Relaxed structures from a DFT study of these cases:
- the reaction N-H* + Ru(tmm)(CO)3 → N-Ru(CO)3(tmm·H)* (Ru(tmm)(CO)3 = tricarbonyl(trimethylenemethane)ruthenium) at a full inhibitor layer of hexafluoroacetylacetone (enol) (bound by Hhfac + NH2* → C5HO2F6* + NH3; 1.7 per nm²), less one molecule per cell, on amorphous Si3N4 with 4.3 NH2 and 4.3 NH per nm²
- the reaction Ru(tmm)(CO)3 → Ru(tmm)(CO)2* + CO (Ru(tmm)(CO)3 = tricarbonyl(trimethylenemethane)ruthenium) at a full inhibitor layer of hexafluoroacetylacetone (enol) (bound by Hhfac + NH2* → C5HO2F6* + NH3; 1.7 per nm²), less one molecule per cell, on amorphous Si3N4 with 4.3 NH2 and 4.3 NH per nm²
- tricarbonyl(trimethylenemethane)ruthenium adsorbed on a full inhibitor layer of hexafluoroacetylacetone (enol) (bound by Hhfac + NH2* → C5HO2F6* + NH3; 1.7 per nm²), less one molecule per cell, on amorphous Si3N4 with 4.3 NH2 and 4.3 NH per nm²
- the reaction [C5HF6O2]* + Ru(tmm)(CO)3 → [C5HF6O2]Ru(tmm)(CO)2* + CO (Ru(tmm)(CO)3 = tricarbonyl(trimethylenemethane)ruthenium) at a full inhibitor layer of hexafluoroacetylacetone (enol) (bound by Hhfac + NH2* → C5HO2F6* + NH3; 1.7 per nm²), less one molecule per cell, on amorphous Si3N4 with 4.3 NH2 and 4.3 NH per nm²
- the reaction Ru(tmm)(CO)3 → Ru(tmm)(CO)2* + CO (Ru(tmm)(CO)3 = tricarbonyl(trimethylenemethane)ruthenium) at a full inhibitor layer of hexafluoroacetylacetone (enol) (bound by Hhfac + NH2* → C5HO2F6* + NH3; 1.7 per nm²) on amorphous Si3N4 with 4.3 NH2 and 4.3 NH per nm²
- the reaction [C5HF6O2]* + Ru(tmm)(CO)3 → [C5HF6O2]Ru(tmm)(CO)2* + CO (Ru(tmm)(CO)3 = tricarbonyl(trimethylenemethane)ruthenium) at a full inhibitor layer of hexafluoroacetylacetone (enol) (bound by Hhfac + NH2* → C5HO2F6* + NH3; 1.7 per nm²) on amorphous Si3N4 with 4.3 NH2 and 4.3 NH per nm²
- tricarbonyl(trimethylenemethane)ruthenium adsorbed on a full inhibitor layer of hexafluoroacetylacetone (enol) (bound by Hhfac + NH2* → C5HO2F6* + NH3; 1.7 per nm²) on amorphous Si3N4 with 4.3 NH2 and 4.3 NH per nm²
- the reaction N-H* + Ru(tmm)(CO)3 → N-Ru(CO)3(tmm·H)* (Ru(tmm)(CO)3 = tricarbonyl(trimethylenemethane)ruthenium) at a full inhibitor layer of hexafluoroacetylacetone (enol) (bound by Hhfac + NH2* → C5HO2F6* + NH3; 1.7 per nm²) on amorphous Si3N4 with 4.3 NH2 and 4.3 NH per nm²

They can include metastable forms and reference structures, such as a clean host or a free molecule. Learned potentials proposed many of the starting structures, and made any amorphous part.

A slab (C5F6H27N45O2Si31), relaxed in r2SCAN+rVV10 with the first 39 atoms held:
116
Lattice="10.7284 0 0 0.5929 10.8538 0 0 0 25" pbc="T T F"
H 2.188 4.547 6
H 5.754 2.33 6.18
H 10.494 4.261 6.169
H 3.997 7.335 6.398
H 6.981 8.052 6.418
H 3.483 2.948 6.589
H 6.258 10.457 6.727
H 5.228 4.859 6.786
Si 1.007 4.577 6.898
H 1.956 8.568 7.009
H 10.335 1.802 7.179
N 3.734 6.919 7.282
Si 5.192 1.868 7.478
N 3.711 2.662 7.536
N 8.811 6.255 7.483
H 2.967 10.382 7.474
N 5.474 0.144 7.553
H 8.732 0.884 7.606
H 11.187 8.916 7.608
N 0.959 6.191 7.706
Si 7.428 7.49 7.714
N 8.138 0.096 7.828
Si 4.791 5.75 7.882
Si 2.231 7.385 7.867
N 10.335 8.554 8.019
N 1.193 3.546 8.275
Si 10.277 6.88 8.401
N 3.258 10.443 8.433
Si 10.619 2.415 8.501
N 6.178 6.616 8.522
Si 6.697 0.455 8.707
N 6.376 2.136 8.839
Si 2.889 3.427 8.774
Si 9.291 9.658 8.783
Si 8.696 4.95 8.914
N 7.897 8.588 8.904
N 9.094 3.269 8.985
N 3.942 4.813 9.137
N 2.371 7.853 9.543
Si 2.259 0.797 9.61
N 0.538 1.138 9.559
Si 3.473 9.261 9.639
Si 7.495 3.03 9.848
N 9.789 5.98 9.788
N 7.278 4.749 9.903
N 3.078 2.261 9.995
N 4.976 8.643 9.987
Si 6.624 8.933 10.009
Si 6.405 6.202 10.219
N 7.104 10.534 10.34
N 9.648 10.519 10.302
Si 3.918 5.079 10.825
N 3.397 10.565 10.813
Si 10.526 0.256 10.887
Si 2.001 7.067 11.113
N 4.994 6.274 11.223
N 6.93 7.645 11.153
N 2.301 5.336 11.284
Si 10.041 5.757 11.444
N 7.786 2.456 11.468
Si 8.433 10.3 11.491
Si 3.654 2.439 11.62
N 4.634 3.78 11.612
Si 4.791 7.946 11.628
N 0.959 9.671 11.61
N 10.512 4.115 11.779
N 0.413 7.037 11.767
N 3.082 8.016 12.136
N 4.728 1.248 12.228
N 10.471 1.352 12.261
Si 9.429 2.783 12.271
N 8.969 8.819 12.308
Si 4.34 10.704 12.273
Si 1.428 4.248 12.377
Si 10.64 8.552 12.415
H 5.086 4.008 12.493
N 8.749 6.046 12.527
Si 6.44 1.746 12.551
N 2.197 2.688 12.557
Si 7.891 7.499 12.57
N 5.221 9.286 12.69
Si 2.139 9.344 12.837
N 7.282 0.282 12.865
H 6.18 9.571 12.867
H 8.463 5.271 13.116
Si 1.27 1.38 13.167
N 2.902 10.831 13.32
H 8.168 10.837 13.783
N 6.22 2.805 13.853
N 9.066 3.246 13.899
N 0.858 8.792 13.872
N 1.349 4.814 14.004
N 6.984 7.434 14.014
H 1.152 5.795 14.149
H 6.952 3.413 14.186
H 9.877 3.685 14.331
H 6.244 8.071 14.26
H 8.732 2.52 14.521
H 5.434 2.685 14.479
H 2.103 4.511 14.607
H 0.953 8.127 14.625
O 0.751 1.706 14.743
H 7.45 7.071 14.832
O 3.564 2.154 15.3
F 5.683 10.527 15.524
F 9.437 0.205 15.625
C 0.906 1.057 15.868
C 3.354 1.2 16.025
C 4.604 0.429 16.527
C 2.066 0.73 16.481
C 10.291 0.736 16.51
F 5.567 1.277 16.901
F 9.73 1.878 16.962
H 2.022 0.107 17.362
F 10.991 10.75 17.543
F 4.938 10.467 17.562

A slab (C12F6H33N45O5RuSi31), relaxed in r2SCAN+rVV10 with the first 39 atoms held:
133
Lattice="10.7284 0 0 0.5929 10.8538 0 0 0 27.5" pbc="T T F"
H 2.188 4.547 6
H 5.754 2.33 6.18
H 10.494 4.261 6.169
H 3.997 7.335 6.398
H 6.981 8.052 6.417
H 3.483 2.948 6.589
H 6.258 10.457 6.727
H 5.228 4.859 6.786
Si 1.007 4.577 6.898
H 1.956 8.568 7.009
H 10.335 1.802 7.178
N 3.734 6.919 7.282
Si 5.192 1.868 7.478
N 3.711 2.662 7.536
N 8.811 6.255 7.483
H 2.967 10.382 7.474
N 5.474 0.144 7.553
H 8.732 0.884 7.605
H 11.187 8.916 7.608
N 0.959 6.191 7.706
Si 7.428 7.49 7.714
N 8.138 0.096 7.828
Si 4.791 5.75 7.882
Si 2.231 7.385 7.867
N 10.335 8.554 8.019
N 1.193 3.546 8.275
Si 10.277 6.88 8.401
N 3.258 10.443 8.433
Si 10.619 2.415 8.501
N 6.178 6.616 8.522
Si 6.697 0.455 8.707
N 6.376 2.136 8.839
Si 2.889 3.427 8.774
Si 9.291 9.658 8.783
Si 8.696 4.95 8.914
N 7.897 8.588 8.904
N 9.094 3.269 8.985
N 3.942 4.813 9.137
N 2.371 7.853 9.543
Si 2.26 0.798 9.607
N 0.542 1.142 9.555
Si 3.475 9.261 9.637
N 9.773 5.991 9.79
Si 7.495 3.028 9.851
N 7.28 4.748 9.906
N 3.077 2.261 9.992
N 4.98 8.639 9.988
Si 6.628 8.93 10.012
Si 6.409 6.198 10.222
N 7.108 10.531 10.34
N 9.657 10.533 10.293
Si 3.928 5.071 10.831
N 3.398 10.564 10.808
Si 10.534 0.268 10.887
Si 2.01 7.056 11.115
N 5.001 6.275 11.233
N 6.944 7.639 11.168
N 2.318 5.33 11.311
Si 10.033 5.755 11.442
N 7.785 2.449 11.468
Si 8.446 10.31 11.478
Si 3.655 2.444 11.616
N 4.671 3.763 11.58
Si 4.779 7.951 11.626
N 0.97 9.682 11.605
N 0.416 7.033 11.748
N 10.501 4.115 11.754
N 3.086 8.018 12.135
N 4.725 1.244 12.215
N 10.478 1.358 12.262
Si 9.426 2.786 12.271
N 9.007 8.832 12.282
Si 4.33 10.713 12.272
Si 1.406 4.247 12.386
Si 10.67 8.55 12.397
Si 6.434 1.738 12.543
H 5.056 4.003 12.488
N 2.202 2.703 12.559
N 8.748 6.055 12.554
Si 7.938 7.526 12.557
N 5.234 9.3 12.675
H 6.194 9.641 12.698
Si 2.148 9.351 12.829
N 7.245 0.247 12.856
Si 1.281 1.393 13.184
H 8.522 5.299 13.2
N 2.904 10.832 13.318
H 7.678 0.079 13.754
N 6.245 2.741 13.885
N 9.06 3.274 13.879
N 0.884 8.762 13.862
N 1.172 4.786 14.006
H 6.882 3.475 14.148
H 0.666 5.653 14.128
N 7.179 7.771 14.14
H 6.465 8.496 14.089
H 9.882 3.658 14.343
O 4.098 4.906 14.307
H 8.607 2.629 14.513
H 5.419 2.66 14.463
H 1.044 8.021 14.53
H 1.983 4.769 14.608
H 7.931 8.134 14.728
O 0.75 1.683 14.753
C 4.961 5.53 14.761
O 3.543 1.994 15.216
F 9.431 0.149 15.477
H 4.891 9.153 15.649
Ru 6.14 6.576 15.74
C 0.879 1.006 15.866
H 3.594 7.885 15.931
C 9.693 7.661 16.143
C 4.621 8.198 16.088
C 3.299 1.291 16.178
C 7.428 5.27 16.162
F 5.53 0.53 16.416
C 10.248 0.616 16.437
C 2.016 0.748 16.554
O 8.147 4.464 16.567
O 10.421 7.302 16.924
F 9.653 1.696 16.968
H 7.018 9.038 16.956
C 4.494 1.012 17.126
C 5.314 7.732 17.246
C 6.696 8.076 17.34
F 10.932 10.534 17.389
H 1.941 0.17 17.463
H 4.008 6.005 17.474
C 5.021 6.368 17.6
F 4.892 2.159 17.695
F 4.222 0.138 18.103
H 7.273 7.675 18.164
H 5.578 5.912 18.411

A slab (C11F6H33N45O4RuSi31), relaxed in r2SCAN+rVV10 with the first 39 atoms held:
131
Lattice="10.7284 0 0 0.5929 10.8538 0 0 0 27.5" pbc="T T F"
H 2.188 4.547 6
H 5.754 2.33 6.18
H 10.494 4.261 6.169
H 3.997 7.335 6.398
H 6.981 8.052 6.417
H 3.483 2.948 6.589
H 6.258 10.457 6.727
H 5.228 4.859 6.786
Si 1.007 4.577 6.898
H 1.956 8.568 7.009
H 10.335 1.802 7.178
N 3.734 6.919 7.282
Si 5.192 1.868 7.478
N 3.711 2.662 7.536
N 8.811 6.255 7.483
H 2.967 10.382 7.474
N 5.474 0.144 7.553
H 8.732 0.884 7.605
H 11.187 8.916 7.608
N 0.959 6.191 7.706
Si 7.428 7.49 7.714
N 8.138 0.096 7.828
Si 4.791 5.75 7.882
Si 2.231 7.385 7.867
N 10.335 8.554 8.019
N 1.193 3.546 8.275
Si 10.277 6.88 8.401
N 3.258 10.443 8.433
Si 10.619 2.415 8.501
N 6.178 6.616 8.522
Si 6.697 0.455 8.707
N 6.376 2.136 8.839
Si 2.889 3.427 8.774
Si 9.291 9.658 8.783
Si 8.696 4.95 8.914
N 7.897 8.588 8.904
N 9.094 3.269 8.985
N 3.942 4.813 9.137
N 2.371 7.853 9.543
Si 2.262 0.799 9.608
N 0.543 1.143 9.556
Si 3.473 9.262 9.638
N 9.774 5.99 9.789
Si 7.495 3.027 9.851
N 7.279 4.747 9.905
N 3.08 2.261 9.992
N 4.978 8.639 9.988
Si 6.627 8.929 10.011
Si 6.408 6.197 10.221
N 7.107 10.53 10.339
N 9.658 10.535 10.292
Si 3.926 5.071 10.831
N 3.398 10.566 10.809
Si 10.536 0.266 10.888
Si 2.007 7.056 11.115
N 4.999 6.276 11.233
N 6.946 7.637 11.164
N 2.315 5.329 11.306
Si 10.034 5.752 11.441
N 7.785 2.448 11.467
Si 8.445 10.313 11.476
Si 3.655 2.443 11.617
N 4.665 3.766 11.59
Si 4.771 7.951 11.624
N 0.973 9.677 11.599
N 0.414 7.031 11.749
N 10.503 4.112 11.754
N 3.082 8.017 12.138
N 4.724 1.242 12.215
N 10.477 1.355 12.264
Si 9.427 2.785 12.272
N 9.006 8.833 12.274
Si 4.326 10.711 12.275
Si 1.409 4.244 12.385
Si 10.667 8.551 12.391
Si 6.433 1.738 12.543
H 5.043 4.011 12.501
N 8.745 6.052 12.549
Si 7.943 7.526 12.549
N 2.201 2.698 12.556
N 5.231 9.297 12.676
H 6.191 9.639 12.695
Si 2.141 9.348 12.837
N 7.244 0.246 12.856
Si 1.279 1.39 13.186
H 8.526 5.303 13.204
N 2.901 10.828 13.321
H 7.687 0.09 13.75
N 6.249 2.737 13.888
N 9.061 3.278 13.877
N 0.864 8.775 13.861
N 1.195 4.783 14.004
H 6.4 8.442 14.047
H 6.876 3.481 14.144
H 0.725 5.669 14.135
N 7.183 7.791 14.129
H 9.877 3.669 14.342
O 4.149 4.912 14.389
H 8.604 2.639 14.514
H 5.42 2.658 14.463
H 2.01 4.733 14.6
H 0.982 8.077 14.581
H 7.886 8.273 14.686
O 0.748 1.689 14.753
C 5.024 5.533 14.827
O 3.553 1.984 15.202
F 9.437 0.146 15.533
H 4.97 9.157 15.72
Ru 6.229 6.589 15.77
C 0.878 1.038 15.881
H 3.686 7.893 16.074
C 3.304 1.299 16.177
C 7.566 5.318 16.152
C 4.719 8.204 16.176
F 5.538 0.543 16.421
C 10.245 0.679 16.467
C 2.016 0.781 16.568
O 8.318 4.539 16.55
F 9.643 1.792 16.918
H 7.153 9.057 16.923
C 4.5 1.024 17.127
C 5.468 7.749 17.305
C 6.854 8.093 17.324
H 1.938 0.226 17.491
F 10.925 10.666 17.48
H 4.178 6.022 17.602
F 4.893 2.174 17.694
C 5.196 6.387 17.681
F 4.227 0.152 18.105
H 7.474 7.7 18.12
H 5.79 5.937 18.466

A slab (C5F6H27N45O2Si31), relaxed in r2SCAN+rVV10 with the first 39 atoms held:
116
Lattice="10.7284 0 0 0.5929 10.8538 0 0 0 25" pbc="T T F"
H 2.188 4.547 6
H 5.754 2.33 6.18
H 10.494 4.261 6.169
H 3.997 7.335 6.398
H 6.981 8.052 6.418
H 3.483 2.948 6.589
H 6.258 10.457 6.727
H 5.228 4.859 6.786
Si 1.007 4.577 6.898
H 1.956 8.568 7.009
H 10.335 1.802 7.179
N 3.734 6.919 7.282
Si 5.192 1.868 7.478
N 3.711 2.662 7.536
N 8.811 6.255 7.483
H 2.967 10.382 7.474
N 5.474 0.144 7.553
H 8.732 0.884 7.606
H 11.187 8.916 7.608
N 0.959 6.191 7.706
Si 7.428 7.49 7.714
N 8.138 0.096 7.828
Si 4.791 5.75 7.882
Si 2.231 7.385 7.867
N 10.335 8.554 8.019
N 1.193 3.546 8.275
Si 10.277 6.88 8.401
N 3.258 10.443 8.433
Si 10.619 2.415 8.501
N 6.178 6.616 8.522
Si 6.697 0.455 8.707
N 6.376 2.136 8.839
Si 2.889 3.427 8.774
Si 9.291 9.658 8.783
Si 8.696 4.95 8.914
N 7.897 8.588 8.904
N 9.094 3.269 8.985
N 3.942 4.813 9.137
N 2.371 7.853 9.543
Si 2.258 0.797 9.609
N 0.536 1.137 9.558
Si 3.474 9.26 9.638
Si 7.495 3.031 9.848
N 9.789 5.981 9.788
N 7.278 4.749 9.902
N 3.073 2.263 9.998
N 4.976 8.644 9.988
Si 6.624 8.934 10.008
Si 6.406 6.203 10.219
N 7.104 10.534 10.34
N 9.649 10.517 10.303
Si 3.919 5.079 10.826
N 3.396 10.565 10.811
Si 10.526 0.255 10.888
Si 2.002 7.068 11.114
N 4.994 6.275 11.222
N 6.93 7.645 11.152
N 2.302 5.336 11.285
Si 10.042 5.757 11.445
N 7.786 2.459 11.468
Si 8.433 10.297 11.491
Si 3.653 2.441 11.623
N 4.635 3.781 11.613
Si 4.794 7.946 11.629
N 0.96 9.671 11.612
N 10.515 4.115 11.779
N 0.414 7.038 11.768
N 3.085 8.016 12.136
N 4.729 1.248 12.223
N 10.473 1.353 12.26
Si 9.431 2.785 12.27
N 8.967 8.817 12.311
Si 4.343 10.704 12.266
Si 1.429 4.251 12.381
Si 10.64 8.553 12.418
Si 6.44 1.746 12.549
H 5.083 4.005 12.498
N 8.749 6.044 12.528
N 2.202 2.692 12.571
Si 7.889 7.496 12.572
N 5.223 9.289 12.69
Si 2.141 9.342 12.837
N 7.281 0.281 12.863
H 6.183 9.574 12.867
H 8.469 5.268 13.118
Si 1.268 1.382 13.173
N 2.906 10.83 13.316
H 8.171 10.839 13.78
N 6.214 2.808 13.851
N 9.067 3.25 13.898
N 0.859 8.795 13.873
N 1.342 4.828 14.004
N 6.973 7.427 14.009
H 1.141 5.809 14.139
H 6.954 3.402 14.191
H 9.881 3.682 14.331
H 6.233 8.061 14.262
H 8.732 2.522 14.517
H 5.474 2.614 14.513
H 2.092 4.535 14.616
H 0.952 8.141 14.636
O 0.771 1.715 14.749
H 7.394 6.996 14.817
O 3.65 1.856 15.405
F 9.346 0.254 15.527
F 6.066 10.781 15.498
C 0.848 0.98 15.838
C 3.298 0.818 15.923
F 4.505 9.348 15.96
C 4.959 10.586 16.216
C 1.966 0.496 16.409
C 10.207 0.73 16.442
F 9.69 1.893 16.893
H 2.464 10.659 17.235
F 5.295 10.628 17.521
F 10.833 10.727 17.466

A slab (C12F6H33N45O5RuSi31), relaxed in r2SCAN+rVV10 with the first 39 atoms held:
133
Lattice="10.7284 0 0 0.5929 10.8538 0 0 0 27.5" pbc="T T F"
H 2.188 4.547 6
H 5.754 2.33 6.18
H 10.494 4.261 6.169
H 3.997 7.335 6.398
H 6.981 8.052 6.417
H 3.483 2.948 6.589
H 6.258 10.457 6.727
H 5.228 4.859 6.786
Si 1.007 4.577 6.898
H 1.956 8.568 7.009
H 10.335 1.802 7.178
N 3.734 6.919 7.282
Si 5.192 1.868 7.478
N 3.711 2.662 7.536
N 8.811 6.255 7.483
H 2.967 10.382 7.474
N 5.474 0.144 7.553
H 8.732 0.884 7.605
H 11.187 8.916 7.608
N 0.959 6.191 7.706
Si 7.428 7.49 7.714
N 8.138 0.096 7.828
Si 4.791 5.75 7.882
Si 2.231 7.385 7.867
N 10.335 8.554 8.019
N 1.193 3.546 8.275
Si 10.277 6.88 8.401
N 3.258 10.443 8.433
Si 10.619 2.415 8.501
N 6.178 6.616 8.522
Si 6.697 0.455 8.707
N 6.376 2.136 8.839
Si 2.889 3.427 8.774
Si 9.291 9.658 8.783
Si 8.696 4.95 8.914
N 7.897 8.588 8.904
N 9.094 3.269 8.985
N 3.942 4.813 9.137
N 2.371 7.853 9.543
Si 2.254 0.796 9.607
N 0.533 1.137 9.56
Si 3.473 9.261 9.638
Si 7.496 3.032 9.844
N 9.783 5.986 9.789
N 7.279 4.751 9.904
N 3.076 2.258 9.989
N 4.978 8.648 9.983
Si 6.629 8.932 10.014
Si 6.413 6.207 10.223
N 7.107 10.534 10.342
N 9.65 10.504 10.305
Si 3.922 5.078 10.824
N 3.388 10.565 10.813
Si 10.524 0.252 10.89
Si 2.004 7.065 11.114
N 4.996 6.274 11.223
N 6.927 7.651 11.172
N 2.307 5.334 11.29
Si 10.031 5.764 11.448
N 7.788 2.46 11.463
Si 8.437 10.276 11.495
Si 3.653 2.44 11.611
N 4.642 3.775 11.601
Si 4.801 7.951 11.618
N 0.958 9.671 11.619
N 10.503 4.116 11.765
N 0.417 7.033 11.767
N 3.09 8.014 12.133
N 4.725 1.249 12.22
N 10.469 1.352 12.263
Si 9.428 2.786 12.263
N 8.976 8.81 12.335
Si 4.33 10.712 12.271
Si 1.418 4.244 12.366
Si 10.646 8.544 12.425
Si 6.44 1.733 12.525
N 2.198 2.69 12.545
H 5.098 3.985 12.483
N 8.752 6.055 12.546
Si 7.87 7.501 12.632
N 5.21 9.299 12.687
Si 2.144 9.343 12.835
N 7.27 0.268 12.851
H 6.171 9.577 12.867
H 8.47 5.283 13.141
Si 1.273 1.385 13.162
N 2.9 10.835 13.325
H 7.638 0.048 13.762
N 6.245 2.797 13.829
N 9.075 3.242 13.902
N 0.882 8.772 13.876
N 1.303 4.775 13.999
H 5.495 5.411 14.044
N 6.921 7.45 14.03
H 6.059 7.975 13.969
H 7.018 3.369 14.135
H 1.025 5.724 14.195
H 9.892 3.692 14.314
H 4.156 6.511 14.413
H 8.779 2.5 14.525
H 5.505 2.659 14.505
H 2.032 4.472 14.628
H 0.998 8.077 14.598
O 0.789 1.74 14.743
C 4.783 5.711 14.809
H 4.148 4.847 15.036
F 9.52 0.128 15.363
O 3.55 2.244 15.399
O 10.291 6.664 15.778
C 9.185 6.956 15.81
O 7.424 10.447 15.827
C 0.882 1.095 15.872
H 6.863 4.463 15.926
C 7.444 9.31 15.923
C 5.472 6.085 16.081
Ru 7.364 7.419 16.112
H 4.441 7.959 16.238
C 3.259 1.539 16.346
C 10.248 0.623 16.367
C 6.556 5.305 16.532
C 1.982 0.933 16.641
C 5.165 7.31 16.719
F 9.564 1.674 16.872
F 5.493 1.85 17.131
F 10.924 10.548 17.326
C 4.332 1.284 17.439
H 1.88 0.381 17.564
H 6.762 5.202 17.59
F 5.124 10.816 17.615
H 5.213 7.403 17.797
C 7.708 7.509 17.971
F 3.922 1.785 18.621
O 7.935 7.61 19.088

A slab (C5F6H27N45O2Si31), relaxed in r2SCAN+rVV10 with the first 39 atoms held:
116
Lattice="10.7284 0 0 0.5929 10.8538 0 0 0 25" pbc="T T F"
H 2.188 4.547 6
H 5.754 2.33 6.18
H 10.494 4.261 6.169
H 3.997 7.335 6.398
H 6.981 8.052 6.418
H 3.483 2.948 6.589
H 6.258 10.457 6.727
H 5.228 4.859 6.786
Si 1.007 4.577 6.898
H 1.956 8.568 7.009
H 10.335 1.802 7.179
N 3.734 6.919 7.282
Si 5.192 1.868 7.478
N 3.711 2.662 7.536
N 8.811 6.255 7.483
H 2.967 10.382 7.474
N 5.474 0.144 7.553
H 8.732 0.884 7.606
H 11.187 8.916 7.608
N 0.959 6.191 7.706
Si 7.428 7.49 7.714
N 8.138 0.096 7.828
Si 4.791 5.75 7.882
Si 2.231 7.385 7.867
N 10.335 8.554 8.019
N 1.193 3.546 8.275
Si 10.277 6.88 8.401
N 3.258 10.443 8.433
Si 10.619 2.415 8.501
N 6.178 6.616 8.522
Si 6.697 0.455 8.707
N 6.376 2.136 8.839
Si 2.889 3.427 8.774
Si 9.291 9.658 8.783
Si 8.696 4.95 8.914
N 7.897 8.588 8.904
N 9.094 3.269 8.985
N 3.942 4.813 9.137
N 2.371 7.853 9.543
Si 2.263 0.795 9.614
N 0.54 1.132 9.554
Si 3.486 9.259 9.628
Si 7.498 3.029 9.841
N 9.795 5.971 9.785
N 7.274 4.741 9.891
N 3.074 2.263 10.001
N 4.98 8.629 9.997
Si 6.64 8.919 10.039
Si 6.425 6.2 10.217
N 7.103 10.531 10.345
N 9.644 10.515 10.315
Si 3.919 5.094 10.826
N 3.424 10.559 10.81
Si 10.526 0.259 10.886
Si 1.964 7.062 11.103
N 7.03 7.594 11.105
N 5.012 6.283 11.243
N 2.293 5.34 11.275
Si 10.028 5.747 11.442
N 7.796 2.463 11.46
Si 8.424 10.336 11.513
Si 3.66 2.45 11.625
N 4.63 3.797 11.61
Si 4.711 7.943 11.614
N 0.965 9.676 11.608
N 10.519 4.115 11.791
N 11.11 7.047 11.769
N 3.04 7.988 12.138
N 4.748 1.27 12.234
N 10.494 1.357 12.253
Si 9.437 2.778 12.275
Si 4.394 10.708 12.253
Si 1.434 4.254 12.382
Si 10.637 8.573 12.429
N 8.962 8.86 12.375
H 5.101 4.002 12.489
N 8.716 6.019 12.505
Si 6.461 1.78 12.558
N 2.213 2.7 12.579
Si 7.918 7.51 12.551
N 5.256 9.277 12.59
Si 2.149 9.354 12.828
N 7.39 0.387 12.895
Si 1.286 1.381 13.167
H 8.581 5.327 13.234
N 2.938 10.832 13.307
H 5.782 9.122 13.444
H 7.923 10.708 13.75
N 6.201 2.888 13.828
N 9.076 3.216 13.912
N 0.872 8.813 13.875
N 1.361 4.844 14.003
N 7.044 7.647 14.039
H 1.18 5.83 14.133
H 6.989 3.39 14.213
H 9.892 3.641 14.349
H 6.451 6.876 14.319
H 8.769 2.454 14.505
H 5.478 2.661 14.499
H 2.102 4.535 14.617
H 0.97 8.16 14.638
O 0.78 1.704 14.746
H 7.591 7.95 14.834
O 3.66 1.867 15.418
F 6.057 10.773 15.426
F 9.356 0.238 15.534
C 0.858 0.971 15.835
C 3.306 0.819 15.914
F 4.497 9.344 15.901
C 4.963 10.574 16.169
C 1.979 0.491 16.404
C 10.219 0.715 16.442
F 9.702 1.875 16.901
H 2.482 10.649 17.227
F 5.333 10.591 17.464
F 10.855 10.71 17.467

A slab (C12F6H33N45O5RuSi31), relaxed in r2SCAN+rVV10 with the first 39 atoms held:
133
Lattice="10.7284 0 0 0.5929 10.8538 0 0 0 27.5" pbc="T T F"
H 2.188 4.547 6
H 5.754 2.33 6.18
H 10.494 4.261 6.169
H 3.997 7.335 6.398
H 6.981 8.052 6.417
H 3.483 2.948 6.589
H 6.258 10.457 6.727
H 5.228 4.859 6.786
Si 1.007 4.577 6.898
H 1.956 8.568 7.009
H 10.335 1.802 7.178
N 3.734 6.919 7.282
Si 5.192 1.868 7.478
N 3.711 2.662 7.536
N 8.811 6.255 7.483
H 2.967 10.382 7.474
N 5.474 0.144 7.553
H 8.732 0.884 7.605
H 11.187 8.916 7.608
N 0.959 6.191 7.706
Si 7.428 7.49 7.714
N 8.138 0.096 7.828
Si 4.791 5.75 7.882
Si 2.231 7.385 7.867
N 10.335 8.554 8.019
N 1.193 3.546 8.275
Si 10.277 6.88 8.401
N 3.258 10.443 8.433
Si 10.619 2.415 8.501
N 6.178 6.616 8.522
Si 6.697 0.455 8.707
N 6.376 2.136 8.839
Si 2.889 3.427 8.774
Si 9.291 9.658 8.783
Si 8.696 4.95 8.914
N 7.897 8.588 8.904
N 9.094 3.269 8.985
N 3.942 4.813 9.137
N 2.371 7.853 9.543
Si 2.263 0.797 9.615
N 0.54 1.133 9.559
Si 3.484 9.258 9.629
Si 7.499 3.029 9.839
N 9.792 5.976 9.782
N 7.275 4.741 9.893
N 3.073 2.266 10.007
N 4.98 8.629 9.992
Si 6.638 8.919 10.038
Si 6.425 6.2 10.216
N 7.106 10.531 10.344
N 9.649 10.512 10.316
Si 3.922 5.092 10.827
N 3.422 10.56 10.813
Si 10.528 0.258 10.891
Si 1.967 7.062 11.104
N 7.027 7.596 11.107
N 5.012 6.283 11.236
N 2.298 5.339 11.28
Si 10.027 5.748 11.436
N 7.799 2.459 11.457
Si 8.428 10.323 11.512
Si 3.665 2.454 11.63
N 4.64 3.797 11.611
Si 4.714 7.939 11.611
N 0.968 9.68 11.62
N 10.515 4.107 11.753
N 0.384 7.046 11.764
N 3.043 7.991 12.133
N 4.75 1.271 12.24
Si 4.4 10.707 12.249
N 10.501 1.359 12.262
Si 9.44 2.781 12.266
Si 1.419 4.255 12.371
Si 10.643 8.568 12.434
N 8.969 8.851 12.374
H 5.095 4.017 12.494
N 8.723 6.018 12.507
Si 6.47 1.772 12.551
N 2.222 2.712 12.595
Si 7.918 7.505 12.553
N 5.255 9.277 12.582
Si 2.155 9.349 12.834
N 7.387 0.373 12.888
Si 1.291 1.389 13.173
H 8.56 5.304 13.21
N 2.944 10.836 13.316
H 5.829 9.126 13.405
N 6.233 2.87 13.829
H 7.943 10.71 13.753
N 9.093 3.247 13.899
N 0.881 8.803 13.881
N 1.251 4.84 13.981
N 7.04 7.658 14.03
H 0.972 5.804 14.101
H 7.001 3.423 14.18
H 9.925 3.655 14.324
H 6.375 6.946 14.305
H 8.754 2.514 14.51
H 5.533 2.66 14.527
H 1.993 4.608 14.626
H 0.985 8.133 14.63
O 4.561 5.686 14.738
O 0.827 1.728 14.77
H 7.572 7.965 14.832
F 9.29 0.276 15.425
C 4.227 4.812 15.418
F 5.865 10.35 15.362
F 4.151 9.031 15.591
O 3.765 1.603 15.67
C 0.797 0.939 15.822
C 3.213 0.538 15.941
O 9.837 6.483 15.928
C 4.724 10.155 16.027
C 8.999 5.78 16.2
C 1.858 0.334 16.391
C 10.123 0.739 16.369
F 9.622 1.914 16.793
Ru 3.832 3.548 16.755
C 2.006 3.931 17.032
H 6.699 3.871 16.954
H 6.259 2.088 17.088
H 2.276 10.438 17.151
C 5.989 3.121 17.281
O 0.929 4.215 17.325
F 5.042 9.961 17.329
F 10.687 10.74 17.4
H 5.266 5.565 18.019
C 4.607 4.769 18.347
C 5.12 3.418 18.368
H 4.364 1.397 18.564
C 4.129 2.447 18.694
H 3.872 5.053 19.091
H 3.4 2.683 19.459
